Relaxed point defects in MgBeSn2P4 (I-4)

Each is one defect in a periodic cell, named by the atoms that it adds and removes. Nearby atoms may have rearranged, and its site needn't be the most stable one. Unless it was free, the lattice is the bulk crystal's, which may come from another functional.

Lu in place of one Sn atom (Be6LuMg6P24Sn11, charge -1), loosely relaxed in r2SCAN:
48
Lattice="2.8059 -8.4177 -5.6696 2.8059 8.4177 -5.6696 8.4177 -2.8059 5.6696" pbc="T T T"
Be 5.615 -2.79 -8.525
Sn 8.42 -0.01 -8.503
Be 5.597 2.795 -8.483
P 4.35 -4.049 -7.19
P 6.898 -1.579 -7.202
P 4.35 1.517 -7.162
Sn 5.588 -5.645 -5.672
Mg 8.456 -2.825 -5.668
Sn 5.653 -0.035 -5.664
Sn 11.217 -0.001 -5.672
Mg 2.813 2.826 -5.67
Mg 8.412 2.776 -5.672
P 7.136 -4.352 -4.156
P 7.219 1.179 -4.19
P 4.023 4.417 -4.198
P 4.051 -6.884 -4.115
P 12.779 -4.33 -4.119
P 4.062 -1.28 -4.149
P 9.704 -1.29 -4.129
Be 8.425 -5.613 -2.861
Be 8.434 -0.034 -2.861
Sn 5.598 -2.817 -2.84
Sn 11.239 -2.811 -2.828
Be 2.763 -0.025 -2.836
Lu 5.62 2.802 -2.847
Sn 11.193 2.782 -2.835
P 1.499 -1.273 -1.557
P 9.722 -9.917 -1.532
P 7.157 -6.871 -1.54
P 4.06 -4.341 -1.508
P 9.681 -4.348 -1.528
P 7.135 -1.27 -1.533
P 3.983 1.212 -1.496
P 9.668 1.237 -1.528
P 7.239 4.403 -1.486
Mg 11.211 -5.62 0.001
Sn 2.777 -2.777 -0.002
Sn 8.406 -2.806 -0.005
Mg 0.001 0.001 -0.001
Mg 5.579 0.01 -0.019
Sn 8.446 2.836 -0.003
P 9.949 -7.159 1.535
P 6.867 -4.078 1.52
P 4.36 -1.532 1.53
P 9.953 -1.532 1.51
P 6.887 1.548 1.497
Sn 8.438 0.033 2.82
Be 5.648 -2.778 2.858

Lu in place of one Sn atom (Be6LuMg6P24Sn11, charge +1), loosely relaxed in r2SCAN:
48
Lattice="2.8059 -8.4177 -5.6696 2.8059 8.4177 -5.6696 8.4177 -2.8059 5.6696" pbc="T T T"
Sn 8.427 -0.068 -8.464
Be 5.33 -2.492 -8.148
P 4.247 1.53 -7.308
P 4.517 -4.223 -7.211
P 6.864 -1.469 -7.031
Mg 2.923 -2.819 -5.744
Mg 8.53 -2.71 -5.585
Sn 5.52 0.259 -5.585
Mg 8.331 2.859 -5.619
Sn 5.535 -5.9 -5.532
P 4.725 3.757 -4.638
P 7.215 -4.474 -4.301
P 12.774 -4.417 -4.157
P 4.114 -1.265 -4.181
P 6.297 2.289 -4.168
P 9.778 -1.227 -4.123
P 3.961 -7.005 -4.022
Sn 5.732 -2.828 -3.017
Be 8.408 -5.687 -2.851
Sn 11.24 -2.875 -2.879
Be 2.787 -5.592 -2.838
Be 2.781 -0.103 -2.831
Be 8.777 -0.269 -2.52
Lu 4.783 3.476 -2.062
P 4.23 -4.324 -1.704
P 9.714 -4.419 -1.573
P 7.192 -1.334 -1.555
P 9.761 -9.942 -1.529
P 7.088 -6.887 -1.469
P 1.518 -1.317 -1.544
P 9.666 1.344 -1.532
P 7.202 4.464 -1.483
P 3.982 1.072 -1.448
Sn 3.006 -2.782 -0.181
Mg 11.156 -0.055 -0.102
Sn 8.493 -8.389 -0.029
Sn 8.462 -2.889 -0.014
Mg 5.64 -0.063 -0.013
Sn 8.32 2.831 -0.011
Mg 11.225 5.54 -0.011
P 10.032 -7.12 1.476
P 6.905 -4.091 1.534
P 10.007 -1.59 1.489
P 6.891 1.469 1.53
P 4.379 -1.567 1.555
Sn 8.455 -5.638 2.786
Sn 8.481 -0.047 2.775
Be 5.678 -2.794 2.865

Lu in place of one Sn atom (Be6LuMg6P24Sn11, charge +3), loosely relaxed in r2SCAN:
48
Lattice="2.8059 -8.4177 -5.6696 2.8059 8.4177 -5.6696 8.4177 -2.8059 5.6696" pbc="T T T"
Be 5.537 -2.843 -8.544
Sn 8.244 0.119 -8.482
P 4.251 -4.07 -7.277
P 6.484 -1.328 -7.139
P 4.803 -0.048 -6.289
Sn 5.534 -5.626 -5.812
Mg 8.503 -2.905 -5.715
Mg 2.994 2.799 -5.597
P 4.053 -1.187 -4.429
Lu 6.817 -0.76 -4.423
P 7.065 -4.355 -4.258
P 3.969 -6.798 -4.214
P 12.8 -4.341 -4.19
P 9.667 -1.251 -4.07
P 4.126 4.389 -4.11
P 7.404 1.587 -3.936
Be 2.969 -5.227 -3.178
Be 8.317 -5.684 -2.984
Be 2.812 0.086 -3.016
Sn 11.175 -3.109 -2.752
Sn 5.494 -2.983 -2.843
Sn 5.675 2.903 -2.779
Be 8.649 0.267 -2.703
P 4.051 1.304 -1.655
P 9.654 -9.916 -1.598
P 7.081 -6.845 -1.565
P 9.487 -4.494 -1.556
P 7.037 -1.247 -1.639
P 1.564 -1.129 -1.637
P 3.926 -4.327 -1.487
P 7.241 4.424 -1.53
P 9.942 1.349 -1.416
Sn 8.358 -8.421 -0.071
Mg 11.108 -5.691 -0.066
Mg 5.629 -5.525 -0.053
Sn 8.367 -2.785 -0.099
Mg 5.492 0.025 -0.059
Sn 2.712 -2.656 -0.005
Sn 8.441 2.81 -0.018
P 9.935 -1.498 1.372
P 6.84 1.535 1.408
P 9.784 -7.112 1.52
P 6.808 -3.937 1.456
P 4.208 -1.42 1.57
Sn 8.37 0.015 2.722
Sn 8.377 -5.432 2.782
Be 5.564 -2.687 2.769
Mg 8.372 -2.751 5.58

Lu in place of one Sn atom (Be6LuMg6P24Sn11, charge +2, atomic moments summing to 0.6 μB), loosely relaxed in r2SCAN:
48
Lattice="2.8059 -8.4177 -5.6696 2.8059 8.4177 -5.6696 8.4177 -2.8059 5.6696" pbc="T T T"
Be 5.668 -2.813 -8.64
P 7.208 -1.711 -7.536
P 4.29 1.606 -7.329
P 4.446 -3.854 -7.085
Lu 5.132 -0.672 -6.42
Mg 2.849 -8.374 -5.685
Mg 8.457 -2.863 -5.732
Mg 8.412 2.788 -5.691
Sn 5.612 5.614 -5.653
Sn 5.669 -5.456 -5.552
Mg 2.837 -2.722 -5.474
P 9.599 -1.204 -4.278
P 4.013 4.266 -4.274
P 4.103 -6.812 -4.164
P 12.739 -4.29 -4.192
P 9.705 -6.821 -4.058
P 6.33 0.508 -4.128
P 7.254 -4.255 -4.03
P 4.549 -0.884 -3.783
Sn 5.738 -8.324 -2.954
Sn 11.155 -2.667 -2.972
Be 2.805 -5.593 -2.879
Be 8.241 -0.136 -2.891
Sn 5.456 2.687 -2.901
Sn 11.191 2.776 -2.784
Be 8.52 -5.53 -2.728
Be 2.824 0.093 -2.664
Sn 5.733 -2.842 -2.602
P 7.118 4.232 -1.669
P 9.532 1.223 -1.633
P 9.709 -9.915 -1.519
P 7.186 -6.822 -1.51
P 4.042 -4.379 -1.496
P 1.541 -1.292 -1.521
P 9.85 -4.226 -1.422
P 7.241 -1.288 -1.352
P 4.032 1.342 -1.35
Mg 11.12 -0.067 -0.115
Sn 8.448 -8.373 -0.015
Mg 5.675 0.062 0.049
Sn 8.389 2.787 -0.017
Sn 8.495 -2.802 0.164
P 9.954 -7.096 1.546
P 4.423 -1.549 1.469
P 6.86 -4.124 1.56
P 10.013 -1.47 1.661
Be 5.615 -2.794 2.826
Sn 8.464 0.115 2.924

Lu in place of one Sn atom (Be6LuMg6P24Sn11, atomic moments summing to 0.5 μB), loosely relaxed in r2SCAN:
48
Lattice="2.8059 -8.4177 -5.6696 2.8059 8.4177 -5.6696 8.4177 -2.8059 5.6696" pbc="T T T"
Sn 8.428 -0.174 -8.481
Be 5.581 2.775 -8.492
Be 5.406 -2.678 -8.298
P 4.432 -4.223 -7.169
P 6.92 -1.752 -7.183
P 4.379 1.43 -7.218
Mg 2.925 -2.772 -5.702
Mg 8.215 2.801 -5.586
Sn 5.506 -5.921 -5.546
Mg 8.553 -2.703 -5.51
Sn 5.851 0.266 -5.484
P 4.522 3.965 -4.588
P 7.176 -4.474 -4.286
P 12.793 -4.451 -4.169
P 4.178 -1.194 -4.213
P 9.849 -1.254 -4.068
P 6.146 2.606 -4.063
P 3.969 -7.05 -4.009
Sn 5.674 -2.827 -3.011
Be 2.819 -0.049 -2.875
Be 8.372 -5.703 -2.845
Sn 11.319 -2.908 -2.814
Be 8.774 -0.285 -2.529
Lu 4.755 3.687 -1.981
P 4.18 -4.332 -1.685
P 9.7 -4.431 -1.565
P 1.527 -1.262 -1.602
P 7.178 -1.341 -1.569
P 9.744 -9.947 -1.545
P 7.03 -6.927 -1.458
P 4.003 1.182 -1.51
P 9.672 1.327 -1.547
P 7.249 4.512 -1.41
Sn 2.955 -2.745 -0.197
Mg 11.195 -0.11 -0.153
Mg 5.623 -0.015 -0.075
Sn 8.487 -8.39 -0.026
Sn 8.435 -2.893 -0.02
Sn 8.337 2.82 -0.013
Mg 11.216 5.534 -0.026
P 10.046 -7.138 1.484
P 6.884 -4.139 1.508
P 4.425 -1.574 1.487
P 9.983 -1.577 1.461
P 6.872 1.475 1.519
Sn 8.465 -5.64 2.779
Be 5.678 -2.819 2.841
Sn 8.461 -0.045 2.77
